Relaxed structures from a DFT study of interstitial O near the interface of amorphous Al2O3 on amorphous InGaZnO4

They can include metastable forms and reference structures, such as a clean host or a free molecule. Learned potentials proposed many of the starting structures, and made any amorphous part.

A periodic cell (Al52Ga20In20O159Zn20), relaxed in r2SCAN:
271
Lattice="11 0 0 0 11 0 0 0 25.6374" pbc="T T T"
O 7.591 9.489 0.223
O 0.3 9.929 0.239
Ga 8.309 3.765 0.325
In 2.582 3.953 0.503
Zn 6.979 0.268 0.684
Zn 3.576 0.548 0.681
O 5.719 7.189 0.662
Ga 5.705 5.306 1.094
O 8.983 5.343 1.096
In 3.589 7.513 1.086
O 1.405 7.731 1.136
In 9.432 9.101 1.056
O 5.873 3.24 1.185
In 10.969 6.15 1.184
O 3.85 5.389 1.322
O 3.107 2.208 1.638
O 9.091 2.673 1.617
Zn 10.994 2.894 1.645
O 3.382 9.807 1.577
O 0.429 0.978 1.746
Zn 1.502 9.662 1.829
O 0.949 4.463 2.184
O 5.863 0.308 2.346
O 8.824 10.624 2.442
O 9.666 7.55 2.533
Ga 5.843 2.134 2.591
O 6.404 5.555 2.884
Zn 8.456 5.831 2.957
Ga 10.395 0.303 3.102
O 4.307 7.689 3.1
Ga 2.872 2.016 3.432
Zn 8.896 2.875 3.531
O 0.437 9.729 3.479
In 4.323 9.867 3.47
O 1.076 6.7 3.693
O 7.193 2.11 3.853
O 4.616 2.691 3.896
Zn 5.003 4.7 3.994
Ga 1.352 4.855 3.98
Ga 10.769 7.982 3.959
O 2.961 0.34 4.121
In 7.407 10.926 4.123
O 9.369 4.57 4.246
Zn 2.889 7.114 4.29
In 6.046 7.32 4.334
O 1.66 2.985 4.368
O 6.077 9.371 4.406
O 10.133 1.462 4.503
O 3.219 5.179 4.587
O 7.955 6.922 5.018
Zn 1.664 10.166 4.999
O 2.996 8.802 5.183
O 8.818 10.058 5.415
Ga 5.713 2.415 5.509
O 6.17 4.226 5.572
Zn 0.169 2.894 5.68
O 10.736 8.142 5.753
O 6.465 0.819 5.882
O 0.862 4.885 5.893
In 8.311 5.028 5.953
O 5.049 6.8 6.149
In 2.805 4.055 6.404
In 9.826 0.454 6.527
O 4.145 2.343 6.624
In 8.748 8.294 6.64
Zn 0.323 6.529 6.706
O 0.97 10.795 6.691
In 3.854 8.233 7.019
Zn 2.745 0.89 7.116
O 9.8 2.556 7.067
O 1.544 2.535 7.21
O 9.462 6.309 7.338
Zn 5.702 5.353 7.354
O 4.129 10.345 7.378
O 1.706 7.645 7.681
O 7.018 8.817 7.748
In 6.3 10.813 7.656
O 7.514 4.447 7.799
Ga 0.804 9.299 7.821
O 8.344 0.464 8.059
O 3.989 4.521 8.102
O 10.034 9.362 8.239
In 8.099 2.55 8.501
O 6.07 1.875 8.649
Ga 4.389 2.657 8.574
In 0.25 2.977 8.797
Zn 8.728 5.54 8.987
O 3.306 1.111 9.147
O 4.201 8.279 9.123
O 5.874 6.078 9.229
Ga 3.856 10.15 9.297
O 1.886 9.699 9.365
In 6.332 8.105 9.587
O 10.909 1.103 9.657
O 9.474 3.787 9.666
Zn 1.937 7.628 9.697
In 9.366 10.736 9.794
O 5.697 10.355 9.861
O 1.679 3.819 10.047
Zn 1.622 0.471 10.125
Ga 4.455 5.272 10.063
O 8.221 7.033 10.159
O 4.512 3.402 10.361
Zn 6.17 1.227 10.537
O 8.117 1.37 10.537
O 0.251 6.813 10.581
O 3.033 6.396 10.703
Ga 2.929 2.943 11.201
Ga 9.708 7.592 11.185
O 9.852 9.433 11.388
In 1.172 5.202 11.602
Zn 7.211 5.927 11.645
O 2.235 1.338 11.715
In 9.185 2.709 11.668
O 3.434 9.372 11.729
O 5.267 5.824 11.849
Ga 4.216 7.467 11.842
O 5.937 8.38 11.967
O 5.228 1.217 12.193
O 8.081 4.363 12.29
Zn 5.098 10.298 12.274
O 10.989 3.385 12.356
O 2.787 4.142 12.58
O 8.732 6.951 12.707
O 10.168 0.837 12.802
Ga 0.923 1.48 12.956
Ga 10.488 9.928 13.13
O 0.633 8.351 13.337
Ga 2.396 9.111 13.263
Zn 4.332 4.874 13.384
O 3.36 7.391 13.447
O 0.46 5.578 13.566
O 8.442 8.107 13.564
Ga 5.921 2.015 13.657
O 7.787 2.133 13.737
Ga 6.633 8.436 13.755
O 1.355 10.723 13.796
O 5.875 3.83 13.956
Al 7.741 4.042 13.998
O 6.195 10.196 14.05
Al 0.048 3.97 14.14
O 0.948 2.465 14.434
Al 0.609 7.005 14.517
O 9.57 10.097 14.71
In 9.26 1.171 14.924
O 9.4 3.733 14.855
O 7.47 5.587 14.978
O 3.112 9.289 15.045
O 5.734 7.614 15.233
O 5.281 1.466 15.348
O 4.132 5.7 15.307
Al 3.65 7.524 15.286
O 1.967 6.774 15.59
O 10.236 7.231 15.574
Al 1.888 10.449 15.577
Al 6.138 10.939 15.654
O 3.059 3.417 15.848
Al 5.833 5.706 15.8
O 0.642 4.288 16.046
Al 2.445 5.081 16.049
Al 8.664 6.506 15.979
Al 9.856 8.955 16.019
Al 1.42 2.531 16.143
O 7.751 0.355 16.25
O 2.225 0.976 16.3
Al 4.591 2.772 16.41
O 8.221 8.246 16.381
O 0.509 9.619 16.375
O 10.531 1.903 16.565
Al 9.808 3.606 16.707
O 5.755 4.108 16.742
O 5.528 9.747 16.791
Al 6.542 8.232 16.931
O 8.921 5.174 17.16
O 8.072 2.827 17.272
O 3.914 7.679 17.26
O 6.637 6.393 17.359
Al 7.277 4.358 17.613
O 2.751 10.178 17.748
Al 7.863 1.169 17.813
O 2.487 5.249 17.822
O 4.293 1.94 17.928
Al 4.199 9.308 17.858
O 1.551 2.604 18.064
Al 1.005 9.595 18.094
Al 2.634 1.041 18.155
Al 2.736 6.891 18.35
O 10.323 3.55 18.519
Al 10.87 1.807 18.634
O 1.381 7.957 18.584
O 10.209 9.118 18.592
O 6.46 0.534 18.673
Al 1.158 4.33 18.663
O 6.742 8.509 18.714
O 0.868 0.231 18.827
O 9.303 0.832 18.776
O 0.12 5.77 18.922
Al 7.207 6.798 19.146
Al 9.458 5.072 19.245
O 7.478 4.759 19.328
O 8.943 6.852 19.348
Al 10.696 7.464 19.296
Al 5.104 1.524 19.488
O 4.558 9.345 19.647
Al 9.48 10.319 19.672
Al 6.379 9.974 19.809
O 3.334 0.906 19.906
O 3.477 6.74 19.948
O 1.899 4.256 20.348
O 0.45 1.944 20.445
O 5.959 6.398 20.353
O 5.996 2.812 20.458
O 7.992 10.181 20.523
Al 0.975 0.227 20.723
Al 6.162 4.635 20.795
Al 4.855 7.771 20.755
O 5.561 0.361 20.9
O 2.062 9.776 20.855
O 9.775 4.721 20.966
O 0.103 7.498 21.027
Al 3.756 10.479 20.962
Al 2.963 5.488 21.073
O 10.443 10.406 21.102
Al 1.312 3.013 21.485
O 6.21 8.783 21.473
O 4.391 4.585 21.643
Al 6.604 1.665 21.829
Al 0.064 5.8 21.831
Al 1.665 8.194 21.784
O 3.619 8.261 22.012
O 1.836 6.3 22.16
Al 7.599 9.622 22.152
O 8.272 2.35 22.259
O 7.196 4.868 22.308
Al 8.875 4.203 22.408
O 1.011 0.5 22.539
O 2.709 2.473 22.505
O 0.463 3.999 22.647
O 3.872 10.938 22.775
Al 4.157 3.385 22.929
Al 10.618 10.264 22.885
O 6.994 0.11 23.017
O 9.072 9.09 23.003
O 5.624 2.414 23.135
O 9.798 5.951 23.112
Al 2.482 0.874 23.317
O 0.781 8.883 23.285
O 5.034 6.449 23.599
Al 4.155 7.92 23.64
Al 6.588 5.771 23.719
Al 9.289 7.476 23.778
Al 5.358 10.837 23.755
Al 8.72 1.737 23.88
O 10.012 0.546 24.198
O 9.327 3.554 24.209
O 7.588 7.177 24.2
Al 0.112 3.957 24.34
O 5.371 9.131 24.261
O 4.074 3.491 24.695
O 2.84 8.049 24.77
O 2.165 0.554 24.977
Al 5.729 2.659 25.031
Al 1.059 8.405 25.02
O 6.706 4.616 25.101
O 5.215 0.825 25.235
O 7.519 1.966 25.187
O 1.009 5.168 25.225
O 10.283 7.678 25.238
Al 6.571 8.232 25.214
O 0.597 2.594 25.349
Al 0.46 0.76 25.514

A periodic cell (Al52Ga20In20O159Zn20, charge -2), relaxed in r2SCAN:
271
Lattice="11 0 0 0 11 0 0 0 25.6374" pbc="T T T"
O 7.588 9.478 0.238
Ga 8.287 3.75 0.32
O 0.289 9.921 0.265
In 2.574 3.947 0.486
Zn 6.879 0.238 0.603
O 5.722 7.179 0.649
Zn 3.603 0.513 0.692
Ga 5.707 5.297 1.09
O 8.96 5.33 1.095
In 10.943 6.136 1.148
In 3.586 7.503 1.078
O 1.389 7.701 1.112
In 9.423 9.078 1.099
O 5.886 3.228 1.176
O 3.848 5.384 1.3
O 3.37 9.74 1.544
O 3.104 2.205 1.605
O 9.088 2.659 1.597
Zn 10.988 2.888 1.657
O 0.427 0.973 1.763
Zn 1.504 9.609 1.849
O 5.666 0.29 2.165
O 0.935 4.475 2.166
Ga 5.834 2.065 2.554
O 9.704 7.5 2.561
O 8.886 10.522 2.572
O 6.425 5.535 2.873
Zn 8.48 5.771 2.987
O 4.375 7.678 3.085
Ga 10.463 0.267 3.153
Ga 2.891 1.99 3.401
In 4.396 9.859 3.412
Zn 8.868 2.796 3.52
O 0.485 9.682 3.521
O 1.176 6.715 3.702
O 7.206 1.925 3.771
O 4.643 2.629 3.883
Ga 1.407 4.859 3.946
O 2.962 0.291 4.031
Zn 5.066 4.643 4.014
Ga 10.822 7.929 3.992
O 1.67 2.969 4.308
O 9.348 4.483 4.253
Zn 2.994 7.088 4.332
In 6.107 7.308 4.321
O 6.193 9.378 4.323
In 7.593 10.883 4.321
O 10.12 1.424 4.526
O 3.267 5.136 4.55
Zn 1.745 10.132 5.023
O 7.983 6.843 5.057
O 3.116 8.808 5.161
Ga 5.699 2.327 5.537
O 6.234 4.112 5.526
Zn 0.101 2.909 5.595
O 8.928 10.075 5.707
O 0.866 4.852 5.834
O 10.718 8.031 5.789
O 6.619 0.837 5.997
In 8.323 4.904 6.003
O 5.096 6.775 6.119
In 2.796 3.945 6.333
O 4.121 2.217 6.571
In 8.764 8.184 6.698
O 0.974 10.636 6.712
In 9.959 0.524 6.809
Zn 0.347 6.443 6.766
O 9.673 2.662 6.994
In 3.953 8.248 7.014
O 1.461 2.468 7.099
Zn 2.701 0.844 7.185
Zn 5.654 5.343 7.4
O 9.467 6.199 7.411
O 4.241 10.346 7.366
O 1.808 7.575 7.609
O 7.418 4.398 7.824
O 7.064 8.723 7.832
In 6.409 10.761 7.751
Ga 0.844 9.174 7.881
O 3.994 4.425 7.958
O 8.422 0.364 8.275
In 8.08 2.501 8.538
Ga 4.394 2.653 8.555
O 10.139 8.936 8.605
O 6.068 1.847 8.671
In 0.256 3.016 8.759
O 10.953 0.963 9.036
Zn 8.566 5.437 9.046
O 3.306 1.126 9.119
O 4.26 8.298 9.11
O 5.86 6.064 9.268
O 2.014 9.685 9.278
Ga 3.908 10.198 9.28
O 9.451 3.745 9.642
Zn 2.236 7.636 9.621
In 6.363 8.073 9.713
O 1.669 3.945 9.92
O 5.73 10.361 9.895
Zn 1.511 0.361 10.173
Ga 9.865 7.883 10.211
In 9.477 10.935 10.167
O 8.267 6.896 10.274
O 4.507 3.404 10.354
Ga 4.652 5.263 10.367
O 0.431 6.985 10.39
Zn 6.151 1.26 10.583
O 8.093 1.512 10.629
O 3.167 6.424 10.768
Ga 2.832 3.035 11.126
O 9.147 9.173 11.359
In 1.184 5.375 11.54
O 0.216 10.646 11.488
O 2.114 1.479 11.622
In 9.118 2.932 11.747
O 3.492 9.382 11.772
O 5.362 5.882 12.035
Ga 4.247 7.498 11.97
O 5.995 8.388 11.999
Zn 7.438 6.214 12.081
O 5.21 1.145 12.227
O 10.886 3.802 12.176
Zn 5.207 10.24 12.293
O 7.864 4.401 12.434
O 2.798 4.273 12.452
Ga 10.383 9.625 12.776
Ga 0.848 1.26 12.936
O 9.971 1.322 12.925
O 0.697 8.368 13.284
Ga 2.408 9.231 13.286
Zn 4.254 4.882 13.463
O 3.315 7.441 13.518
O 0.658 5.641 13.598
Ga 5.777 1.953 13.728
O 8.077 7.193 13.703
Ga 6.702 8.347 13.877
O 1.494 10.803 13.911
O 7.608 2.134 13.971
Al 0.029 4.038 13.973
O 5.656 3.731 14.052
Al 7.557 3.954 14.123
O 6.267 10.114 14.112
O 0.971 2.559 14.253
O 9.506 9.992 14.362
Al 0.68 7.074 14.507
O 9.383 3.942 14.752
In 9.232 1.117 14.861
O 3.101 9.309 15.122
O 7.227 5.324 15.256
O 4.006 5.713 15.344
Al 3.605 7.561 15.338
O 5.637 7.59 15.324
O 5.216 1.387 15.441
O 10.207 7.287 15.403
Al 8.588 6.52 15.522
Al 1.878 10.472 15.65
O 1.915 6.859 15.713
Al 6.166 10.91 15.694
O 2.999 3.435 15.84
Al 9.771 8.975 15.784
Al 1.343 2.566 16.015
O 0.61 4.318 16.035
Al 5.638 5.733 15.979
Al 2.354 5.102 16.055
O 8.143 8.254 16.211
O 7.811 0.288 16.272
O 2.14 1.034 16.317
O 0.35 9.705 16.34
O 10.479 1.975 16.447
Al 4.525 2.786 16.422
Al 9.797 3.732 16.592
O 5.508 9.753 16.836
O 5.596 4.135 16.91
Al 6.528 8.23 16.949
O 8.027 2.908 17.142
O 8.929 5.314 17.066
O 3.863 7.698 17.298
Al 7.28 4.489 17.468
O 6.508 6.438 17.461
O 2.644 10.194 17.692
Al 7.852 1.266 17.756
O 2.435 5.266 17.833
Al 4.115 9.343 17.821
O 4.202 1.941 17.936
Al 2.545 1.094 18.139
O 1.476 2.64 18.061
Al 0.865 9.626 18.064
Al 2.645 6.922 18.332
O 10.264 3.607 18.456
O 6.446 0.62 18.632
Al 10.829 1.878 18.611
Al 1.105 4.354 18.649
O 1.301 8.003 18.563
O 6.788 8.566 18.721
O 10.152 9.169 18.675
O 0.8 0.266 18.815
O 9.264 0.927 18.765
O 0.101 5.806 18.976
Al 7.189 6.827 19.145
Al 9.414 5.11 19.196
O 7.47 4.786 19.262
Al 10.638 7.508 19.315
O 8.913 6.882 19.399
Al 5.065 1.567 19.456
O 4.524 9.383 19.609
Al 9.438 10.417 19.675
Al 6.356 10.033 19.753
O 3.244 0.929 19.911
O 3.425 6.78 19.927
O 1.875 4.266 20.34
O 0.407 1.978 20.44
O 5.974 2.839 20.438
O 5.936 6.428 20.354
O 7.944 10.284 20.519
Al 0.953 0.261 20.703
Al 6.166 4.657 20.733
Al 4.822 7.802 20.717
O 5.511 0.398 20.857
O 9.747 4.725 20.935
O 2.023 9.786 20.852
Al 3.713 10.506 20.926
Al 2.937 5.508 21.04
O 0.068 7.535 21.046
O 10.399 10.478 21.112
O 6.175 8.82 21.449
Al 1.295 3.026 21.472
O 4.368 4.612 21.614
Al 6.582 1.688 21.796
Al 0.03 5.812 21.787
Al 1.639 8.206 21.776
O 3.598 8.262 22.002
O 1.804 6.305 22.139
Al 7.573 9.647 22.117
O 8.258 2.354 22.246
O 7.183 4.875 22.276
Al 8.864 4.207 22.379
O 1.001 0.526 22.532
O 2.693 2.496 22.509
O 0.422 3.993 22.634
O 3.84 10.942 22.743
Al 4.146 3.418 22.901
Al 10.602 10.291 22.876
O 6.957 0.124 22.987
O 9.04 9.106 22.98
O 5.616 2.454 23.103
O 9.777 5.961 23.088
Al 2.47 0.891 23.317
O 0.758 8.906 23.289
O 5.023 6.448 23.603
Al 4.14 7.915 23.624
Al 6.578 5.767 23.693
Al 5.326 10.827 23.702
Al 9.274 7.491 23.75
Al 8.71 1.743 23.867
O 9.999 0.547 24.2
O 9.309 3.551 24.204
O 7.577 7.176 24.181
Al 0.096 3.936 24.327
O 5.359 9.131 24.252
O 4.066 3.512 24.674
O 2.823 8.041 24.753
O 2.163 0.544 24.979
Al 5.716 2.673 24.997
Al 1.044 8.41 25.015
O 6.694 4.607 25.077
O 5.176 0.842 25.153
O 7.497 1.953 25.165
O 0.994 5.153 25.202
O 10.254 7.686 25.228
Al 6.565 8.227 25.2
O 0.584 2.582 25.349
Al 0.462 0.748 25.53

A periodic cell (Al52Ga20In20O159Zn20, charge -2), relaxed in r2SCAN:
271
Lattice="11 0 0 0 11 0 0 0 25.6374" pbc="T T T"
O 7.586 9.483 0.235
O 0.275 9.919 0.236
Ga 8.266 3.762 0.287
In 2.555 3.941 0.478
Zn 6.86 0.247 0.55
Zn 3.595 0.521 0.655
O 5.697 7.195 0.653
O 8.949 5.349 1.032
Ga 5.682 5.294 1.06
In 10.943 6.13 1.113
In 3.55 7.502 1.103
O 1.372 7.714 1.106
In 9.424 9.089 1.099
O 5.883 3.218 1.152
O 3.828 5.383 1.288
O 3.383 9.743 1.5
O 3.082 2.202 1.575
O 9.047 2.662 1.551
O 0.402 0.958 1.718
Zn 10.958 2.873 1.659
Zn 1.517 9.655 1.814
O 5.641 0.311 2.091
O 0.904 4.47 2.171
Ga 5.843 2.065 2.541
O 9.776 7.496 2.505
O 8.91 10.442 2.672
O 6.402 5.541 2.828
Zn 8.488 5.806 2.912
O 4.332 7.722 3.113
Ga 10.486 0.258 3.15
Ga 2.914 2.003 3.379
In 4.452 9.898 3.352
Zn 8.834 2.81 3.475
O 0.577 9.715 3.529
O 1.275 6.72 3.732
O 7.172 1.904 3.81
O 4.651 2.651 3.854
Ga 10.914 7.939 3.917
O 3.018 0.295 3.974
Zn 5.031 4.677 4.013
Ga 1.388 4.842 3.962
O 9.284 4.516 4.174
In 6.149 7.35 4.155
O 1.7 2.944 4.316
O 10.08 1.515 4.38
O 6.217 9.444 4.369
Zn 3.037 7.13 4.535
In 7.692 10.934 4.485
O 3.248 5.151 4.603
O 8.029 6.942 4.881
Zn 1.851 10.193 5.047
O 3.261 8.878 5.309
Ga 5.743 2.34 5.5
O 6.242 4.133 5.464
Zn 0.111 2.649 5.628
O 10.743 8.042 5.695
O 0.77 4.739 5.807
In 8.236 5.013 5.867
O 8.985 10.179 5.911
O 5.25 6.752 6.008
O 6.658 0.889 6.121
In 2.756 3.933 6.334
O 4.169 2.279 6.563
Zn 0.263 6.387 6.636
In 8.766 8.22 6.6
O 1.117 10.645 6.772
In 4.606 8.494 6.904
O 1.477 2.417 7.118
O 9.757 2.325 7.166
O 9.373 6.27 7.257
In 10.026 0.173 7.433
Zn 2.753 0.85 7.433
Zn 5.7 5.392 7.4
O 1.805 7.33 7.476
O 6.843 8.76 7.624
O 7.463 4.426 7.727
Ga 1.123 9.015 7.691
O 4.245 10.462 7.672
O 4.011 4.564 7.928
In 6.358 10.901 7.949
O 10.348 8.986 8.292
In 8.112 2.564 8.505
Ga 4.476 2.815 8.451
O 8.31 0.252 8.702
O 6.107 1.945 8.694
In 0.26 2.94 8.762
Zn 8.51 5.676 8.965
O 4.344 8.047 8.967
O 3.269 1.622 9.226
O 2.079 9.641 9.221
Zn 2.433 7.05 9.26
O 10.764 0.985 9.418
O 6.176 5.982 9.403
O 9.493 3.986 9.507
Ga 3.913 9.787 9.57
In 6.55 8.082 9.68
O 1.645 3.938 9.878
O 8.588 7.37 9.98
Ga 10.299 8.09 10.007
O 5.717 10.266 9.998
O 0.614 6.838 10.263
Zn 1.192 10.949 10.28
O 4.703 3.413 10.387
Ga 4.902 5.226 10.493
In 9.11 0.169 10.715
Zn 5.969 1.756 10.671
O 7.969 1.958 10.743
O 3.313 6.269 10.745
Ga 2.847 2.772 10.792
O 10.751 9.665 10.986
O 1.925 1.282 11.441
In 9.069 3.514 11.512
In 1.299 5.251 11.546
O 3.581 9.354 11.637
O 6.043 8.169 11.779
Ga 4.285 7.429 11.96
Zn 5.501 10.105 12.13
O 8.521 9.721 12.176
O 5.277 1.028 12.263
O 10.902 3.616 12.277
O 2.773 3.886 12.347
O 5.262 5.759 12.265
O 7.877 4.728 12.554
Zn 7.055 6.487 12.625
O 10.271 0.683 12.823
Ga 10.368 9.743 12.905
Ga 1.028 1.383 12.981
Ga 2.499 9.222 13.244
O 0.679 8.488 13.389
Zn 4.162 4.548 13.466
O 3.272 7.481 13.452
O 0.603 5.675 13.55
Ga 5.937 1.801 13.746
Ga 7.822 9.135 13.805
O 1.699 10.852 13.826
O 7.791 2.119 13.856
O 8.193 7.364 13.875
O 5.747 3.593 14.025
Al 7.59 3.958 14.137
Al 0.009 4.076 14.063
O 6.379 10.197 14.129
O 0.841 2.513 14.341
Al 0.642 7.113 14.537
O 9.427 9.887 14.676
O 9.372 3.918 14.798
In 9.312 1.1 14.868
O 3.187 9.303 15.103
O 7.235 5.361 15.225
O 3.982 5.625 15.224
Al 3.67 7.54 15.294
O 5.25 1.366 15.453
O 5.539 7.511 15.468
Al 8.566 6.593 15.597
O 10.249 7.288 15.593
Al 1.98 10.477 15.587
O 1.947 6.852 15.664
O 2.985 3.407 15.808
Al 6.169 10.889 15.751
Al 5.613 5.744 15.928
O 0.61 4.327 15.991
Al 2.373 5.107 16.028
Al 1.337 2.567 16.076
Al 9.831 8.934 16.22
O 7.809 0.348 16.276
O 2.151 1.03 16.306
O 0.488 9.721 16.302
Al 4.532 2.773 16.39
O 8.132 8.24 16.371
O 10.463 1.968 16.486
Al 9.738 3.724 16.629
O 5.579 4.132 16.857
Al 6.445 8.159 16.923
O 5.501 9.744 16.861
O 8.91 5.312 17.106
O 8.003 2.942 17.167
O 3.812 7.687 17.344
Al 7.228 4.53 17.493
O 6.515 6.357 17.498
O 2.708 10.23 17.721
Al 7.831 1.296 17.763
O 2.417 5.257 17.812
Al 4.13 9.31 17.847
O 4.205 1.961 17.923
O 1.472 2.636 18.043
Al 0.974 9.655 18.014
Al 2.574 1.102 18.129
Al 2.611 6.909 18.346
O 10.085 9.165 18.389
O 10.27 3.605 18.457
O 6.434 0.622 18.623
Al 10.817 1.869 18.605
Al 1.091 4.356 18.643
O 1.278 8.028 18.563
O 6.694 8.523 18.721
O 0.784 0.25 18.792
O 9.25 0.926 18.753
O 0.086 5.817 18.921
Al 9.39 5.125 19.166
Al 7.163 6.824 19.156
O 7.467 4.782 19.295
Al 10.625 7.505 19.258
Al 5.062 1.575 19.446
O 8.899 6.913 19.384
O 4.503 9.384 19.633
Al 9.432 10.373 19.576
Al 6.335 10.015 19.737
O 3.241 0.951 19.901
O 3.387 6.773 19.939
O 1.844 4.264 20.329
O 0.393 1.96 20.415
O 5.959 2.844 20.425
O 5.911 6.42 20.371
O 7.954 10.214 20.454
Al 0.943 0.24 20.669
Al 6.154 4.655 20.74
Al 4.803 7.797 20.724
O 5.512 0.4 20.841
O 2.03 9.786 20.824
O 9.741 4.747 20.903
Al 3.708 10.521 20.908
Al 2.91 5.499 21.049
O 0.065 7.55 20.987
O 10.409 10.392 21.015
Al 1.261 3.019 21.458
O 6.156 8.821 21.452
O 4.338 4.602 21.613
Al 6.573 1.696 21.78
Al 0.002 5.834 21.759
Al 1.637 8.204 21.753
O 3.575 8.241 22.008
O 1.763 6.299 22.13
Al 7.569 9.64 22.081
O 8.253 2.356 22.212
O 7.178 4.874 22.271
Al 8.866 4.215 22.355
O 0.967 0.506 22.487
O 2.658 2.487 22.494
O 0.374 3.974 22.613
O 3.822 10.94 22.715
Al 10.582 10.265 22.821
O 6.954 0.12 22.95
Al 4.117 3.404 22.892
O 9.034 9.101 22.944
O 5.598 2.456 23.078
O 9.755 5.975 23.058
Al 2.436 0.873 23.284
O 0.748 8.899 23.257
O 5.01 6.444 23.598
Al 4.124 7.909 23.631
Al 6.568 5.774 23.68
Al 9.256 7.495 23.742
Al 5.317 10.819 23.664
Al 8.699 1.744 23.836
O 9.982 0.539 24.151
O 9.288 3.557 24.178
O 7.56 7.186 24.175
O 5.347 9.134 24.24
Al 0.077 3.925 24.312
O 4.048 3.506 24.66
O 2.804 8.032 24.75
O 2.139 0.538 24.945
Al 5.699 2.667 24.974
Al 1.03 8.411 24.996
O 5.157 0.841 25.105
O 7.477 1.947 25.12
O 6.672 4.613 25.059
O 0.989 5.14 25.178
O 10.249 7.69 25.201
Al 6.549 8.235 25.2
O 0.554 2.574 25.332
Al 0.438 0.745 25.498
